Relaxed surfaces of Ta4C3SCl (R3m)

Miller indices refer to the conventional cell with roughly a = 3.2 Å, c = 42.5 Å. A slab's termination, or an adsorbate's site, needn't be the most stable one. Unless it was free, the lattice is the bulk crystal's, which may come from another functional.

A (0001) slab (3 C, 1 Cl, 1 S and 4 Ta atoms), relaxed in PBEsol with the first 3 atoms held:
9
Lattice="3.1703 0 0 -1.5852 2.7456 0 0 0 25.8537" pbc="T T F"
Ta 0 1.83 11.566
C 1.585 0.915 12.885
Ta 0 0 14.216
S 0 0 7.451
Ta 1.585 0.915 9.102
C 0 0 10.358
C 0 1.83 15.451
Ta 1.585 0.915 16.588
Cl 0 0 18.433
